Relaxed structures from a DFT study of Zn on Mo's site in free-standing monolayer 2H-MoTe2

They can include metastable forms and reference structures, such as a clean host or a free molecule. Learned potentials proposed many of the starting structures, and made any amorphous part.

A slab (Mo35Te72Zn), relaxed in r2SCAN+rVV10:
108
Lattice="21.2375 0 0 -10.6187 18.3922 0 0 0 20" pbc="T T F"
Te -1.76 5.158 8.13
Te 7.121 2.045 8.223
Te 10.634 2.048 8.2
Te 14.163 2.036 8.191
Te 17.714 2.001 8.173
Te 3.628 2.089 8.167
Te 1.794 5.13 8.157
Te 5.341 5.14 8.207
Te 8.875 5.122 8.203
Te 12.406 5.117 8.204
Te 15.948 5.115 8.194
Te -3.539 8.179 8.205
Te 0.005 8.176 8.209
Te 3.548 8.19 8.187
Te 7.1 8.193 8.203
Te 10.633 8.195 8.215
Te 14.163 8.186 8.199
Te -1.777 11.242 8.198
Te 1.754 11.237 8.198
Te 5.295 11.225 8.207
Te -5.315 11.252 8.217
Te 8.86 11.263 8.229
Te 12.387 11.271 8.226
Te 7.007 14.238 8.177
Te -7.081 14.349 8.195
Te -3.55 14.317 8.234
Te -0.019 14.296 8.202
Te 3.504 14.283 8.214
Te 8.644 17.221 8.162
Te 5.208 17.321 8.15
Te -5.262 17.376 8.192
Te -1.763 17.37 8.203
Te 1.736 17.36 8.196
Te 0.068 2.073 8.271
Te 10.618 14.366 8.282
Te -8.833 17.5 8.336
Mo -1.753 3.151 9.915
Mo 10.614 0.007 10.002
Mo 3.697 0.106 9.995
Mo 1.938 3.148 9.999
Mo 5.351 3.09 9.998
Mo 8.888 3.082 10.002
Mo 12.406 3.064 9.992
Mo 15.951 3.06 9.966
Mo -3.503 6.118 9.988
Mo 0.005 6.099 9.976
Mo 10.639 6.143 10
Mo 14.181 6.141 9.993
Mo 3.539 6.166 9.984
Mo 7.113 6.157 9.997
Mo -1.773 9.204 9.995
Mo 1.783 9.2 9.993
Mo 5.312 9.189 9.999
Mo 8.856 9.213 10.009
Mo 12.409 9.211 10.008
Mo 15.925 9.194 10.001
Mo 3.518 12.238 10.002
Mo 7.044 12.248 10.015
Mo -7.072 12.302 10.011
Mo -3.534 12.255 10.007
Mo -0.012 12.255 10.001
Mo 10.624 12.284 10.033
Mo 8.703 15.196 10.028
Mo -5.335 15.347 10.022
Mo -1.759 15.337 10.008
Mo 1.738 15.321 9.999
Mo 5.283 15.311 10.001
Zn 10.309 18.19 10.012
Mo 6.894 18.338 9.973
Mo -3.511 18.373 10.015
Mo 3.511 18.369 9.985
Mo -8.76 15.296 10.079
Te 0.12 1.99 11.655
Te 17.751 2.014 11.718
Te -8.782 17.409 11.728
Te 14.185 2.042 11.77
Te 3.622 2.098 11.828
Te 7.12 2.057 11.79
Te 10.645 2.053 11.798
Te -1.732 5.081 11.799
Te 1.798 5.145 11.805
Te 5.331 5.145 11.775
Te 8.873 5.125 11.797
Te 12.413 5.112 11.786
Te 15.954 5.093 11.774
Te -3.532 8.162 11.784
Te 0.004 8.158 11.767
Te 3.542 8.18 11.797
Te 7.091 8.185 11.8
Te 10.634 8.186 11.796
Te 14.17 8.173 11.801
Te -5.306 11.239 11.796
Te -1.772 11.232 11.804
Te 1.752 11.228 11.8
Te 5.283 11.215 11.805
Te 8.845 11.248 11.809
Te 12.403 11.255 11.805
Te -3.536 14.31 11.791
Te -0.011 14.294 11.804
Te 3.503 14.286 11.787
Te 10.592 14.343 11.822
Te 5.217 17.342 11.822
Te 8.611 17.263 11.849
Te -5.282 17.381 11.841
Te -1.753 17.371 11.813
Te 1.751 17.366 11.795
Te 6.985 14.24 11.852
Te -7.032 14.29 11.87

A slab (Mo35Te72Zn, charge +1, net moment 5 μB), relaxed in r2SCAN+rVV10:
108
Lattice="21.2375 0 0 -10.6187 18.3922 0 0 0 20" pbc="T T F"
Te 3.55 2.049 8.211
Te 7.09 2.042 8.21
Te 10.62 2.049 8.196
Te 14.151 2.042 8.21
Te 17.692 2.049 8.212
Te 5.314 5.119 8.209
Te 8.852 5.11 8.207
Te 12.389 5.11 8.207
Te 15.928 5.119 8.21
Te -1.776 5.176 8.151
Te 1.779 5.176 8.151
Te -3.545 8.187 8.203
Te 0.001 8.187 8.222
Te 3.548 8.187 8.203
Te 7.085 8.173 8.196
Te 10.621 8.174 8.207
Te 14.156 8.173 8.197
Te -5.301 11.229 8.203
Te -1.764 11.243 8.198
Te 1.767 11.243 8.198
Te 5.304 11.228 8.203
Te 8.844 11.234 8.209
Te 12.397 11.234 8.209
Te -7.024 14.266 8.151
Te -3.528 14.3 8.221
Te 0.002 14.3 8.198
Te 3.531 14.3 8.222
Te 7.027 14.266 8.151
Te 10.621 14.297 8.211
Te -5.246 17.345 8.151
Te 5.249 17.344 8.15
Te -1.755 17.371 8.203
Te 1.757 17.372 8.203
Te 0.001 2.157 8.285
Te -8.749 17.315 8.28
Te 8.751 17.315 8.283
Mo 10.62 0.014 10.001
Mo 5.322 3.074 10
Mo 8.86 3.062 10.001
Mo 12.381 3.062 10.001
Mo 15.919 3.072 10
Mo -1.849 3.23 9.999
Mo 1.853 3.229 9.999
Mo -3.522 6.146 10.001
Mo 0.001 6.113 10
Mo 3.526 6.146 10.001
Mo 7.081 6.141 10.001
Mo 10.621 6.132 10.001
Mo 14.159 6.141 10.001
Mo -1.781 9.211 10.002
Mo 1.784 9.211 10.001
Mo 5.323 9.19 10.001
Mo 8.843 9.191 10.001
Mo 12.398 9.192 10.001
Mo 15.918 9.191 10.001
Mo -3.532 12.245 10.001
Mo 3.536 12.244 10.001
Mo -7.058 12.269 10.001
Mo 0.002 12.262 10.002
Mo 7.061 12.269 10
Mo 10.621 12.25 10
Mo -8.747 15.178 9.998
Mo 8.751 15.177 9.999
Mo -5.323 15.336 10
Mo -1.75 15.331 10.001
Mo 1.753 15.331 10.001
Mo 5.327 15.337 10
Zn -10.617 18.388 9.997
Mo -6.897 18.383 9.999
Mo -3.534 18.372 10.001
Mo 3.536 18.372 10
Mo 6.898 18.381 9.999
Te 0.001 2.155 11.711
Te -8.751 17.317 11.714
Te 8.751 17.315 11.714
Te 3.549 2.049 11.788
Te 7.089 2.042 11.791
Te 10.62 2.049 11.806
Te 14.151 2.042 11.791
Te 17.693 2.048 11.787
Te 5.313 5.119 11.792
Te 8.851 5.11 11.795
Te 12.389 5.11 11.795
Te 15.928 5.118 11.792
Te -1.775 5.175 11.85
Te 1.779 5.175 11.849
Te -3.545 8.186 11.799
Te 0.002 8.186 11.78
Te 3.549 8.186 11.799
Te 7.085 8.173 11.806
Te 10.621 8.175 11.795
Te 14.156 8.173 11.806
Te -5.302 11.229 11.799
Te -1.764 11.243 11.805
Te 1.767 11.243 11.805
Te 5.305 11.229 11.799
Te 8.844 11.235 11.791
Te 12.397 11.235 11.792
Te -7.025 14.268 11.849
Te -3.528 14.3 11.781
Te 0.002 14.301 11.805
Te 3.532 14.3 11.78
Te 7.028 14.267 11.848
Te 10.621 14.298 11.787
Te -5.248 17.345 11.848
Te 5.25 17.345 11.849
Te -1.755 17.372 11.799
Te 1.758 17.372 11.799

A slab (Mo35Te72Zn, charge +1, net moment 3 μB), relaxed in r2SCAN+rVV10:
108
Lattice="21.2375 0 0 -10.6187 18.3922 0 0 0 20" pbc="T T F"
Te -1.769 5.168 8.146
Te 1.78 5.185 8.138
Te -7.025 14.274 8.142
Te -5.239 17.343 8.138
Te 7.096 2.043 8.21
Te 14.153 2.044 8.206
Te 17.696 2.037 8.214
Te 3.56 2.057 8.213
Te 10.625 2.05 8.195
Te 5.317 5.125 8.209
Te 8.855 5.113 8.206
Te 12.393 5.113 8.205
Te 15.932 5.115 8.211
Te -3.546 8.183 8.203
Te 0 8.184 8.223
Te 3.549 8.188 8.202
Te 7.088 8.177 8.195
Te 10.623 8.178 8.205
Te 14.156 8.174 8.194
Te -5.304 11.229 8.203
Te -1.766 11.241 8.194
Te 1.763 11.241 8.196
Te 5.3 11.227 8.201
Te 8.845 11.236 8.206
Te 12.396 11.242 8.211
Te -3.531 14.301 8.225
Te -0.002 14.299 8.196
Te 3.523 14.296 8.215
Te 7.019 14.256 8.16
Te 10.61 14.309 8.218
Te 5.241 17.346 8.163
Te 8.714 17.291 8.214
Te -1.753 17.372 8.201
Te 1.755 17.369 8.201
Te 0.028 2.143 8.326
Te -8.757 17.346 8.338
Mo 10.621 0.014 10
Mo 5.331 3.08 10
Mo 8.865 3.064 10
Mo 12.386 3.065 10
Mo 15.922 3.068 10
Mo -1.848 3.229 10
Mo 1.873 3.26 10.001
Mo -3.514 6.139 10
Mo 0.005 6.105 10
Mo 3.522 6.146 10
Mo 7.085 6.146 10
Mo 10.624 6.135 10
Mo 14.162 6.142 10
Mo -1.783 9.211 10
Mo 1.784 9.21 10
Mo 5.322 9.19 10
Mo 8.846 9.195 10
Mo 12.401 9.195 10
Mo 15.917 9.189 10
Mo -3.533 12.241 10
Mo 3.53 12.245 10
Mo -7.056 12.28 10
Mo -0.003 12.26 10
Mo 7.058 12.256 10
Mo 10.615 12.255 10
Mo -8.738 15.17 10.001
Mo 8.736 15.2 10
Mo -5.332 15.345 10
Mo -1.75 15.334 10
Mo 1.751 15.327 10
Mo 5.308 15.326 10
Zn 10.445 18.311 10.005
Mo -6.858 18.388 10.001
Mo -3.535 18.368 10
Mo 3.525 18.378 10
Mo 6.917 18.368 10
Te 0.028 2.145 11.677
Te -8.755 17.345 11.666
Te 7.096 2.042 11.789
Te 14.153 2.044 11.794
Te 17.695 2.037 11.786
Te 3.561 2.057 11.787
Te 10.625 2.05 11.804
Te 5.317 5.125 11.79
Te 8.855 5.113 11.793
Te 12.393 5.113 11.794
Te 15.932 5.116 11.789
Te -3.546 8.183 11.796
Te 0 8.184 11.776
Te 3.549 8.188 11.798
Te 7.088 8.177 11.804
Te 10.623 8.178 11.794
Te 14.156 8.174 11.805
Te -5.304 11.229 11.797
Te -1.766 11.242 11.805
Te 1.763 11.241 11.803
Te 5.299 11.226 11.798
Te 8.845 11.236 11.794
Te 12.396 11.242 11.788
Te -3.531 14.301 11.775
Te -0.002 14.299 11.803
Te 3.523 14.296 11.785
Te 7.019 14.256 11.84
Te 10.61 14.309 11.783
Te 5.24 17.345 11.837
Te 8.713 17.291 11.787
Te -1.753 17.372 11.798
Te 1.755 17.369 11.798
Te -1.769 5.169 11.854
Te 1.781 5.186 11.862
Te -7.025 14.274 11.858
Te -5.238 17.343 11.862

A slab (Mo35Te72Zn, charge +1, net moment 1 μB), relaxed in r2SCAN+rVV10:
108
Lattice="21.2375 0 0 -10.6187 18.3922 0 0 0 20" pbc="T T F"
Te -1.769 5.169 8.143
Te 1.78 5.183 8.139
Te -7.026 14.277 8.14
Te -5.24 17.343 8.14
Te 7.098 2.042 8.212
Te 10.626 2.05 8.196
Te 14.152 2.042 8.205
Te 17.697 2.036 8.215
Te 3.565 2.057 8.207
Te 5.317 5.125 8.211
Te 8.857 5.113 8.205
Te 12.394 5.112 8.206
Te 15.933 5.114 8.212
Te -3.547 8.183 8.203
Te -0.001 8.182 8.225
Te 3.548 8.187 8.2
Te 7.087 8.177 8.196
Te 10.624 8.178 8.205
Te 14.156 8.174 8.193
Te -5.305 11.23 8.203
Te -1.768 11.241 8.194
Te 1.761 11.24 8.196
Te 5.297 11.225 8.2
Te 8.843 11.235 8.205
Te 12.396 11.242 8.213
Te -3.533 14.301 8.226
Te -0.004 14.298 8.196
Te 3.52 14.294 8.214
Te 7.017 14.255 8.161
Te 10.61 14.308 8.216
Te 5.237 17.343 8.161
Te 8.714 17.291 8.214
Te -1.753 17.371 8.2
Te 1.752 17.368 8.201
Te 0.027 2.146 8.325
Te -8.758 17.352 8.343
Mo 3.763 0.006 10.001
Mo 10.618 0.013 10
Mo 5.328 3.077 10
Mo 8.867 3.065 10
Mo 12.387 3.064 10
Mo 15.921 3.065 10
Mo -1.85 3.236 10
Mo 1.887 3.256 10
Mo -3.512 6.139 10
Mo 0.004 6.1 10
Mo 3.52 6.148 10
Mo 7.087 6.145 10
Mo 10.625 6.135 10
Mo 14.163 6.143 10
Mo -1.785 9.211 10
Mo 1.784 9.209 10
Mo 5.319 9.189 9.999
Mo 8.846 9.195 9.999
Mo 12.401 9.194 10
Mo 15.915 9.189 10
Mo -3.535 12.24 10
Mo 3.528 12.244 9.999
Mo -7.056 12.283 10
Mo -0.006 12.258 10
Mo 7.055 12.252 9.999
Mo 10.613 12.255 9.999
Mo -8.74 15.166 10
Mo 8.738 15.199 9.999
Mo -5.335 15.348 10
Mo -1.75 15.334 10
Mo 1.749 15.325 10
Mo 5.304 15.324 9.999
Zn 10.44 18.322 9.999
Mo -3.533 18.366 10
Mo 3.522 18.377 10
Mo 6.914 18.363 9.999
Te 0.027 2.145 11.675
Te -8.756 17.35 11.66
Te 7.098 2.042 11.788
Te 14.153 2.042 11.794
Te 17.696 2.036 11.784
Te 3.565 2.057 11.794
Te 10.626 2.05 11.804
Te 5.317 5.126 11.789
Te 8.857 5.114 11.794
Te 12.393 5.112 11.794
Te 15.933 5.114 11.788
Te -3.547 8.183 11.796
Te -0.001 8.183 11.775
Te 3.548 8.188 11.799
Te 7.087 8.177 11.803
Te 10.623 8.178 11.794
Te 14.156 8.174 11.806
Te -5.306 11.23 11.797
Te -1.768 11.241 11.806
Te 1.761 11.24 11.803
Te 5.297 11.225 11.799
Te 8.843 11.235 11.794
Te 12.396 11.243 11.787
Te -3.533 14.301 11.774
Te -0.003 14.297 11.803
Te 3.521 14.294 11.785
Te 7.018 14.255 11.836
Te 10.609 14.308 11.783
Te 5.238 17.343 11.837
Te 8.716 17.292 11.781
Te -1.753 17.371 11.8
Te 1.753 17.368 11.798
Te -1.769 5.169 11.857
Te 1.781 5.183 11.861
Te -7.026 14.277 11.86
Te -5.239 17.343 11.861

A slab (Mo35Te72Zn, charge +1, net moment 5 μB), relaxed in HSE06:
108
Lattice="21.0747 0 0 -10.5374 18.2512 0 0 0 20" pbc="T T F"
Te 3.524 2.035 8.223
Te 7.036 2.023 8.218
Te 10.537 2.032 8.204
Te 14.038 2.023 8.217
Te 17.55 2.035 8.223
Te -1.765 5.141 8.157
Te 1.765 5.141 8.157
Te 5.271 5.082 8.218
Te 8.782 5.069 8.215
Te 12.292 5.069 8.215
Te 15.804 5.081 8.218
Te -3.52 8.126 8.21
Te 0 8.124 8.23
Te 3.519 8.126 8.21
Te 7.029 8.108 8.203
Te 10.537 8.109 8.214
Te 14.046 8.108 8.204
Te -5.26 11.139 8.209
Te 5.259 11.139 8.208
Te 8.772 11.145 8.216
Te 12.303 11.144 8.216
Te -1.752 11.156 8.205
Te 1.751 11.156 8.204
Te -6.968 14.152 8.157
Te -3.502 14.189 8.229
Te 0 14.189 8.204
Te 3.501 14.188 8.228
Te 6.968 14.152 8.155
Te 10.538 14.181 8.22
Te -5.203 17.209 8.158
Te -1.74 17.235 8.21
Te 1.739 17.235 8.209
Te 5.203 17.209 8.156
Te -0.001 2.157 8.288
Te -8.669 17.176 8.281
Te 8.674 17.177 8.283
Mo 10.537 0.012 10.002
Mo 8.791 3.037 10.002
Mo 12.284 3.036 10.002
Mo 5.284 3.052 10.001
Mo 15.789 3.05 10.001
Mo -1.838 3.213 10.001
Mo 1.837 3.213 10.001
Mo -3.497 6.104 10.002
Mo 0 6.067 10.001
Mo 3.497 6.104 10.001
Mo 7.026 6.094 10.002
Mo 10.537 6.083 10.002
Mo 14.048 6.094 10.002
Mo -1.769 9.14 10.002
Mo 1.769 9.141 10.001
Mo 5.28 9.119 10.001
Mo 8.772 9.119 10
Mo 12.302 9.119 10.001
Mo 15.795 9.119 10.001
Mo -3.506 12.149 10.001
Mo 3.506 12.149 10
Mo 10.538 12.148 9.999
Mo -7.001 12.171 10
Mo 0 12.167 10.001
Mo 7 12.171 9.999
Mo -8.675 15.058 9.998
Mo 8.676 15.056 9.996
Mo -5.283 15.217 10.001
Mo -1.737 15.212 10.001
Mo 1.737 15.212 10.001
Mo 5.283 15.217 9.999
Zn -10.534 18.244 9.996
Mo -6.839 18.236 10
Mo -3.503 18.227 10.002
Mo 3.503 18.227 10
Mo 6.838 18.235 9.998
Te -0.001 2.155 11.713
Te -8.673 17.176 11.715
Te 8.672 17.173 11.712
Te 3.523 2.034 11.778
Te 7.036 2.023 11.785
Te 10.537 2.031 11.799
Te 14.038 2.022 11.785
Te 17.551 2.033 11.777
Te -1.765 5.14 11.845
Te 1.765 5.14 11.845
Te 5.271 5.082 11.785
Te 8.782 5.07 11.788
Te 12.292 5.069 11.788
Te 15.804 5.081 11.785
Te -3.52 8.126 11.793
Te 0 8.124 11.773
Te 3.52 8.126 11.793
Te 7.029 8.109 11.799
Te 10.537 8.11 11.788
Te 14.045 8.109 11.799
Te -5.261 11.14 11.793
Te 5.26 11.14 11.792
Te 8.772 11.146 11.783
Te 12.302 11.146 11.784
Te -1.752 11.156 11.798
Te 1.752 11.156 11.798
Te -6.97 14.154 11.842
Te -3.502 14.189 11.773
Te 0 14.189 11.798
Te 3.503 14.189 11.772
Te 6.97 14.154 11.841
Te 10.537 14.183 11.775
Te -5.205 17.209 11.844
Te -1.74 17.235 11.793
Te 1.741 17.235 11.792
Te 5.205 17.209 11.843

A slab (Mo35Te72Zn, charge +1, net moment 3 μB), relaxed in HSE06:
108
Lattice="21.0747 0 0 -10.5374 18.2512 0 0 0 20" pbc="T T F"
Te 1.769 5.155 8.139
Te -6.97 14.165 8.146
Te -5.193 17.208 8.14
Te 3.544 2.047 8.224
Te 7.046 2.025 8.219
Te 10.545 2.034 8.202
Te 14.042 2.026 8.212
Te 17.557 2.017 8.226
Te -1.755 5.13 8.151
Te 5.277 5.092 8.217
Te 8.788 5.074 8.214
Te 12.298 5.073 8.214
Te 15.811 5.077 8.219
Te -3.52 8.122 8.209
Te -0.002 8.121 8.232
Te 3.52 8.129 8.207
Te 7.033 8.115 8.202
Te 10.542 8.115 8.214
Te 14.047 8.11 8.201
Te -5.264 11.142 8.209
Te 5.252 11.136 8.206
Te 8.773 11.147 8.212
Te -1.756 11.155 8.201
Te 1.745 11.154 8.203
Te 12.302 11.155 8.219
Te 6.954 14.136 8.168
Te -3.507 14.191 8.233
Te -0.005 14.187 8.203
Te 3.488 14.183 8.22
Te 10.523 14.196 8.23
Te 8.616 17.136 8.194
Te -1.738 17.237 8.207
Te 1.735 17.233 8.207
Te 5.188 17.208 8.172
Te 0.041 2.139 8.343
Te -8.679 17.219 8.352
Mo 10.537 0.013 10
Mo 8.8 3.04 10
Mo 12.291 3.039 10
Mo 15.795 3.044 10
Mo 5.3 3.064 10
Mo -1.833 3.212 10
Mo 1.871 3.255 10
Mo -3.485 6.096 10
Mo 0.007 6.056 10
Mo 3.492 6.109 10
Mo 7.032 6.102 10
Mo 10.543 6.088 10
Mo 14.055 6.096 10
Mo -1.773 9.141 10
Mo 1.77 9.14 10
Mo 5.278 9.119 10
Mo 8.777 9.125 10
Mo 12.307 9.124 10
Mo 15.794 9.118 10
Mo -3.508 12.146 10
Mo 3.497 12.15 10
Mo -7 12.186 10
Mo -0.007 12.164 10
Mo 6.994 12.153 10
Mo 10.532 12.154 10
Mo -8.666 15.051 10
Mo 8.653 15.079 9.999
Mo -5.293 15.23 10
Mo -1.738 15.216 10
Mo 1.733 15.207 10
Mo 5.257 15.201 10
Zn 10.307 18.137 10
Mo -6.788 18.248 10
Mo -3.503 18.221 10
Mo 3.487 18.234 10
Mo 6.858 18.215 10
Te -8.678 17.219 11.649
Te 0.041 2.14 11.658
Te 3.544 2.047 11.776
Te 7.047 2.025 11.781
Te 10.545 2.034 11.798
Te 14.042 2.026 11.787
Te 17.557 2.017 11.774
Te -1.755 5.13 11.849
Te 5.277 5.092 11.783
Te 8.788 5.074 11.786
Te 12.298 5.073 11.786
Te 15.811 5.077 11.781
Te -3.52 8.122 11.791
Te -0.002 8.121 11.768
Te 3.52 8.129 11.793
Te 7.033 8.115 11.797
Te 10.542 8.115 11.786
Te 14.047 8.11 11.799
Te -5.264 11.142 11.79
Te 5.252 11.137 11.793
Te 8.773 11.147 11.787
Te -1.756 11.155 11.799
Te 1.745 11.154 11.796
Te 12.302 11.155 11.78
Te 6.954 14.136 11.831
Te -3.507 14.191 11.767
Te -0.005 14.187 11.797
Te 3.489 14.183 11.779
Te 10.522 14.197 11.769
Te 8.617 17.137 11.804
Te -1.738 17.237 11.793
Te 1.735 17.233 11.793
Te 5.189 17.208 11.828
Te 1.769 5.155 11.861
Te -6.971 14.165 11.854
Te -5.193 17.208 11.86

A slab (Mo35Te72Zn, charge +1, net moment 1 μB), relaxed in HSE06:
108
Lattice="21.0747 0 0 -10.5374 18.2512 0 0 0 20" pbc="T T F"
Te -1.754 5.134 8.148
Te 1.769 5.154 8.141
Te -6.972 14.164 8.146
Te -5.198 17.208 8.141
Te 3.544 2.049 8.219
Te 7.045 2.026 8.22
Te 10.544 2.034 8.201
Te 14.043 2.026 8.213
Te 17.558 2.015 8.227
Te 5.277 5.094 8.217
Te 8.789 5.074 8.214
Te 12.299 5.072 8.214
Te 15.813 5.078 8.218
Te -3.519 8.124 8.21
Te -0.002 8.123 8.232
Te 3.52 8.131 8.206
Te 7.033 8.115 8.203
Te 10.543 8.113 8.213
Te 14.048 8.11 8.201
Te -5.263 11.142 8.209
Te 5.252 11.137 8.205
Te 8.774 11.146 8.213
Te -1.756 11.157 8.2
Te 1.745 11.156 8.204
Te 12.304 11.152 8.219
Te 6.955 14.136 8.167
Te -3.509 14.192 8.235
Te -0.007 14.189 8.203
Te 3.488 14.183 8.221
Te 10.523 14.192 8.224
Te 8.61 17.133 8.19
Te -1.74 17.238 8.207
Te 1.733 17.234 8.207
Te 5.185 17.206 8.167
Te -8.681 17.215 8.35
Te 0.038 2.131 8.354
Mo 3.748 0.005 10
Mo 10.535 0.015 10
Mo 8.801 3.04 10
Mo 12.29 3.038 10
Mo 15.798 3.046 9.999
Mo 5.297 3.065 10
Mo -1.833 3.221 9.999
Mo 1.874 3.251 10
Mo -3.485 6.098 10
Mo 0.007 6.058 10
Mo 3.493 6.111 10
Mo 7.032 6.102 10
Mo 10.544 6.088 10
Mo 14.057 6.095 10
Mo -1.772 9.144 10
Mo 1.77 9.141 10
Mo 5.279 9.121 10
Mo 8.778 9.123 10
Mo 12.307 9.122 10
Mo 15.794 9.12 10
Mo -3.508 12.147 10
Mo -7 12.185 10
Mo -0.008 12.167 10
Mo 3.498 12.15 10
Mo 6.993 12.153 9.999
Mo 10.536 12.155 9.999
Mo -8.67 15.045 9.999
Mo 8.661 15.068 9.998
Mo -5.298 15.232 10
Mo -1.738 15.217 10
Mo 1.731 15.207 10
Mo 5.259 15.204 9.999
Zn 10.31 18.119 9.992
Mo -3.507 18.221 10
Mo 3.488 18.232 9.999
Mo 6.849 18.212 9.998
Te 0.038 2.13 11.645
Te -8.683 17.216 11.647
Te 3.544 2.049 11.78
Te 7.045 2.026 11.78
Te 10.544 2.034 11.798
Te 14.044 2.026 11.785
Te 17.558 2.013 11.77
Te 5.277 5.094 11.783
Te 8.789 5.074 11.786
Te 12.299 5.072 11.786
Te 15.813 5.078 11.782
Te -3.519 8.124 11.79
Te -0.002 8.123 11.768
Te 3.52 8.131 11.793
Te 7.033 8.115 11.797
Te 10.543 8.114 11.787
Te 14.048 8.11 11.799
Te -5.263 11.143 11.791
Te 5.252 11.137 11.794
Te 8.774 11.147 11.785
Te -1.756 11.157 11.8
Te 1.745 11.156 11.796
Te 12.304 11.153 11.781
Te 6.956 14.137 11.83
Te -3.509 14.192 11.765
Te -0.006 14.189 11.797
Te 3.489 14.184 11.778
Te 10.522 14.193 11.773
Te 8.615 17.136 11.801
Te -1.74 17.238 11.793
Te 1.734 17.234 11.792
Te 5.187 17.206 11.83
Te -1.754 5.133 11.852
Te 1.769 5.154 11.858
Te -6.973 14.165 11.853
Te -5.199 17.208 11.859

A slab (Mo35Te72Zn, net moment 4 μB), relaxed in HSE06:
108
Lattice="21.0747 0 0 -10.5374 18.2512 0 0 0 20" pbc="T T F"
Te -6.978 14.167 8.149
Te -5.221 17.211 8.149
Te 3.516 2.041 8.229
Te 7.035 2.02 8.217
Te 10.545 2.029 8.203
Te 14.055 2.021 8.208
Te 17.589 2.013 8.221
Te 0.05 2.208 8.18
Te -1.761 5.134 8.176
Te 5.276 5.083 8.21
Te 8.788 5.067 8.211
Te 12.301 5.066 8.209
Te 15.816 5.069 8.209
Te 1.781 5.163 8.16
Te -3.516 8.13 8.202
Te -0.002 8.136 8.215
Te 3.518 8.136 8.201
Te 7.03 8.109 8.203
Te 10.544 8.108 8.211
Te 14.053 8.104 8.203
Te -5.264 11.145 8.207
Te 5.25 11.136 8.201
Te 8.774 11.141 8.21
Te 12.306 11.149 8.216
Te -1.757 11.161 8.201
Te 1.745 11.16 8.201
Te 6.956 14.127 8.159
Te -3.512 14.196 8.231
Te -0.007 14.193 8.201
Te 3.49 14.185 8.214
Te 10.528 14.186 8.228
Te 8.646 17.102 8.174
Te -1.746 17.238 8.206
Te 1.738 17.232 8.202
Te 5.209 17.209 8.175
Te -8.755 17.223 8.366
Mo 10.537 0.006 9.996
Zn 20.781 0.164 9.96
Mo 8.796 3.034 9.996
Mo 12.299 3.035 9.994
Mo 15.815 3.037 9.991
Mo 5.29 3.057 9.997
Mo -1.771 3.168 9.987
Mo 1.823 3.224 9.993
Mo -3.507 6.113 9.994
Mo 0.011 6.099 9.993
Mo 3.515 6.124 9.995
Mo 7.031 6.091 9.996
Mo 10.546 6.079 9.996
Mo 14.058 6.083 9.995
Mo -1.766 9.145 9.995
Mo 1.762 9.145 9.995
Mo 5.273 9.123 9.996
Mo 8.778 9.117 9.996
Mo 12.308 9.118 9.996
Mo 15.801 9.122 9.996
Mo 6.991 12.145 9.994
Mo 10.536 12.142 9.996
Mo -7 12.181 9.998
Mo -3.51 12.152 9.997
Mo -0.007 12.172 9.996
Mo 3.498 12.154 9.995
Mo -8.669 15.052 10.001
Mo 8.656 15.061 9.99
Mo -5.295 15.225 10
Mo -1.741 15.216 9.997
Mo 1.735 15.208 9.995
Mo 5.26 15.192 9.991
Mo -6.832 18.234 10.002
Mo -3.511 18.223 9.998
Mo 3.49 18.232 9.993
Mo 6.907 18.201 9.985
Te -8.738 17.213 11.653
Te 3.513 2.047 11.765
Te 7.036 2.022 11.778
Te 10.547 2.03 11.788
Te 14.059 2.02 11.777
Te 17.593 2.01 11.754
Te 0.05 2.188 11.784
Te -1.759 5.127 11.806
Te 5.276 5.084 11.782
Te 8.788 5.067 11.781
Te 12.302 5.065 11.781
Te 15.817 5.066 11.777
Te 1.779 5.16 11.827
Te -3.515 8.127 11.788
Te -0.002 8.133 11.774
Te 3.517 8.136 11.79
Te 7.029 8.11 11.788
Te 10.543 8.108 11.78
Te 14.053 8.103 11.789
Te -5.263 11.143 11.787
Te 5.25 11.138 11.789
Te 8.772 11.141 11.781
Te 12.304 11.148 11.778
Te -1.756 11.16 11.792
Te 1.746 11.16 11.789
Te 6.958 14.131 11.825
Te -3.51 14.194 11.766
Te -0.005 14.193 11.792
Te 3.493 14.187 11.773
Te 10.521 14.186 11.763
Te 8.668 17.115 11.78
Te -1.744 17.238 11.788
Te 1.742 17.233 11.787
Te 5.217 17.211 11.805
Te -6.977 14.164 11.851
Te -5.216 17.211 11.851
